Relaxed structures: F-43m InSb(110) on Pm-3m BaSnO3(110)

3 cells of InSb(110) on 4 of BaSnO3(110), with [1-1-2] along [001]; the film is strained by +3.1% and +3.1% in the plane and −2.1% along its normal. The learned potential PET-MAD placed the film on the substrate, for up to three pairs of terminations. DFT then relaxed up to 6 Å on each side of the interface, with the rest of the substrate held and the rest of the film rigid, and the same atoms of each slab alone.

The interface (28 Ba, 30 In, 84 O, 30 Sb and 28 Sn atoms), relaxed in r2SCAN+rVV10:
200
Lattice="8.2465 0 0 0 11.6624 0 0 0 56" pbc="T T F"
O 2.063 4.471 6.883
O 6.186 4.471 6.883
O 2.063 10.302 6.883
O 6.186 10.302 6.883
Ba 0.001 5.684 7.892
Ba 4.124 5.684 7.892
Ba 0.001 11.515 7.892
Ba 4.124 11.515 7.892
O 0.001 2.621 8.035
O 4.124 2.621 8.035
O 0.001 8.452 8.035
O 4.124 8.452 8.035
Sn 2.063 2.974 8.133
Sn 6.186 2.974 8.133
Sn 2.063 8.805 8.133
Sn 6.186 8.805 8.133
O 2.062 1.304 9.331
O 6.185 1.304 9.331
O 2.062 7.136 9.331
O 6.185 7.136 9.331
O 2.058 4.23 9.704
O 6.181 4.23 9.704
O 2.058 10.061 9.704
O 6.181 10.061 9.704
O -0.001 0.017 10.963
O 4.123 0.017 10.963
Ba 4.121 2.889 11.013
Ba 8.244 2.889 11.013
O -0.001 5.848 10.963
Sn 2.061 5.826 10.967
O 4.123 5.848 10.963
Sn 6.184 5.826 10.967
Ba 4.121 8.72 11.013
Ba 8.244 8.72 11.013
Sn 2.061 11.657 10.967
Sn 6.184 11.657 10.967
O 2.062 1.458 12.435
O 6.185 1.458 12.435
O 2.062 4.373 12.435
O 6.185 4.373 12.435
O 2.062 7.289 12.435
O 6.185 7.289 12.435
O 2.062 10.205 12.435
O 6.185 10.205 12.435
Ba 0 0 13.893
Ba 4.123 0 13.893
O 0 2.916 13.893
Sn 2.062 2.916 13.893
O 4.123 2.916 13.893
Sn 6.185 2.916 13.893
Ba 0 5.831 13.893
Ba 4.123 5.831 13.893
O 0 8.747 13.893
Sn 2.062 8.747 13.893
O 4.123 8.747 13.893
Sn 6.185 8.747 13.893
O 2.062 1.458 15.351
O 6.185 1.458 15.351
O 2.062 4.373 15.351
O 6.185 4.373 15.351
O 2.062 7.289 15.351
O 6.185 7.289 15.351
O 2.062 10.205 15.351
O 6.185 10.205 15.351
O 0 0 16.809
Sn 2.062 0 16.809
O 4.123 0 16.809
Sn 6.185 0 16.809
Ba 0 2.916 16.809
Ba 4.123 2.916 16.809
O 0 5.831 16.809
Sn 2.062 5.831 16.809
O 4.123 5.831 16.809
Sn 6.185 5.831 16.809
Ba 0 8.747 16.809
Ba 4.123 8.747 16.809
O 2.062 1.458 18.267
O 6.185 1.458 18.267
O 2.062 4.373 18.267
O 6.185 4.373 18.267
O 2.062 7.289 18.267
O 6.185 7.289 18.267
O 2.062 10.205 18.267
O 6.185 10.205 18.267
Ba 0 0 19.724
Ba 4.123 0 19.724
O 0 2.916 19.724
Sn 2.062 2.916 19.724
O 4.123 2.916 19.724
Sn 6.185 2.916 19.724
Ba 0 5.831 19.724
Ba 4.123 5.831 19.724
O 0 8.747 19.724
Sn 2.062 8.747 19.724
O 4.123 8.747 19.724
Sn 6.185 8.747 19.724
O 2.062 1.458 21.182
O 6.185 1.458 21.182
O 2.062 4.373 21.182
O 6.185 4.373 21.182
O 2.062 7.289 21.182
O 6.185 7.289 21.182
O 2.062 10.205 21.182
O 6.185 10.205 21.182
Sn 6.205 0.006 22.62
O 8.243 0.013 22.585
O 0.01 5.835 22.631
Sn 6.189 5.831 22.637
Ba 0.009 8.732 22.568
Ba 4.118 8.723 22.592
Sn 2.041 11.655 22.618
Ba 0.032 2.913 22.671
Ba 4.092 2.926 22.672
Sn 2.061 5.825 22.691
O 4.118 5.893 22.691
O 4.122 11.558 22.672
O 6.179 1.473 24.029
O 2.082 1.364 24.091
O 6.157 4.418 24.07
O 1.814 10.142 24.095
O 2.08 4.391 24.195
O 1.979 7.317 24.191
O 6.288 7.285 24.151
O 6.323 10.267 24.153
O 4.145 8.792 25.317
Ba 4.145 0.132 25.372
O 4.188 2.927 25.437
O 8.181 2.912 25.433
Ba 0.094 0.141 25.531
Sn 6.187 2.923 25.533
Ba 0 5.731 25.493
Ba 4.103 5.697 25.581
Sn 6.174 8.779 25.584
Sn 2.196 8.88 25.609
Sn 2.068 2.848 25.867
O 6.245 1.139 26.784
O 0.941 7.898 26.774
O 2.241 10.576 26.849
O 6.142 4.437 26.922
O 1.98 4.714 27.049
Sb 4.128 8.117 28.571
Sb 5.795 1.029 28.726
In 3.281 10.777 28.686
In 6.641 3.823 28.816
Sb 1.137 4.751 28.845
In 1.368 7.607 28.814
In 7.679 11.473 30.663
Sb 2.209 0.618 30.849
In 2.527 3.477 30.935
Sb 7.909 8.594 30.854
Sb 5.114 4.706 30.981
In 5.262 7.541 31.001
Sb 6.471 0.707 33.111
In 6.512 3.594 33.112
Sb 0.973 4.594 33.111
In 1.015 7.482 33.112
Sb 3.722 8.482 33.111
In 3.763 11.369 33.112
Sb 2.348 0.707 35.371
In 2.389 3.594 35.371
Sb 5.096 4.594 35.371
In 5.138 7.482 35.371
Sb 7.845 8.482 35.371
In 7.887 11.369 35.371
Sb 6.471 0.707 37.63
In 6.512 3.594 37.63
Sb 0.973 4.594 37.63
In 1.015 7.482 37.63
Sb 3.722 8.482 37.63
In 3.763 11.369 37.63
Sb 2.348 0.707 39.889
In 2.389 3.594 39.889
Sb 5.096 4.594 39.889
In 5.138 7.482 39.889
Sb 7.845 8.482 39.889
In 7.887 11.369 39.889
Sb 6.471 0.707 42.148
In 6.512 3.594 42.148
Sb 0.973 4.594 42.148
In 1.015 7.482 42.148
Sb 3.722 8.482 42.148
In 3.763 11.369 42.148
Sb 2.348 0.707 44.407
In 2.389 3.594 44.407
Sb 5.096 4.594 44.407
In 5.138 7.482 44.407
Sb 7.845 8.482 44.407
In 7.887 11.369 44.407
Sb 6.428 0.733 46.647
Sb 0.93 4.62 46.647
Sb 3.679 8.508 46.647
In 6.481 3.613 46.71
In 0.983 7.501 46.71
In 3.732 11.388 46.71
In 2.762 3.309 48.331
In 5.51 7.197 48.331
In 0.013 11.084 48.331
Sb 2.477 0.597 49.126
Sb 5.226 4.484 49.126
Sb 7.975 8.372 49.126

The strained slab of F-43m InSb(110) alone (30 In and 30 Sb atoms), relaxed in r2SCAN+rVV10:
60
Lattice="8.2465 0 0 0 11.6624 0 0 0 34.56" pbc="T T F"
Sb 6.624 0.458 6.903
Sb 1.128 4.346 6.903
Sb 3.878 8.231 6.901
In 6.91 3.173 7.707
In 1.413 7.061 7.707
In 4.16 10.945 7.708
In 2.364 3.477 9.318
In 5.113 7.364 9.317
In 7.862 11.252 9.318
Sb 2.321 0.592 9.394
Sb 5.069 4.48 9.394
Sb 7.819 8.367 9.394
Sb 6.491 0.569 11.632
In 6.532 3.456 11.633
Sb 0.993 4.456 11.632
In 1.035 7.343 11.633
Sb 3.742 8.344 11.632
In 3.784 11.231 11.633
Sb 2.368 0.569 13.891
In 2.409 3.456 13.892
Sb 5.117 4.456 13.891
In 5.158 7.343 13.892
Sb 7.865 8.344 13.891
In 7.907 11.231 13.892
Sb 6.491 0.569 16.15
In 6.532 3.456 16.151
Sb 0.993 4.456 16.15
In 1.035 7.343 16.151
Sb 3.742 8.344 16.15
In 3.784 11.231 16.151
Sb 2.368 0.569 18.409
In 2.409 3.456 18.41
Sb 5.117 4.456 18.409
In 5.158 7.343 18.41
Sb 7.865 8.344 18.409
In 7.907 11.231 18.41
Sb 6.491 0.569 20.668
In 6.532 3.456 20.669
Sb 0.993 4.456 20.668
In 1.035 7.343 20.669
Sb 3.742 8.344 20.668
In 3.784 11.231 20.669
Sb 2.368 0.569 22.927
In 2.409 3.456 22.928
Sb 5.117 4.456 22.927
In 5.158 7.343 22.928
Sb 7.865 8.344 22.927
In 7.907 11.231 22.928
Sb 6.448 0.595 25.168
In 6.501 3.475 25.231
Sb 0.95 4.482 25.168
In 1.003 7.362 25.231
Sb 3.699 8.37 25.168
In 3.752 11.25 25.231
In 2.782 3.171 26.852
In 5.531 7.058 26.852
In 0.033 10.946 26.852
Sb 2.497 0.458 27.647
Sb 5.246 4.346 27.647
Sb 7.995 8.233 27.647
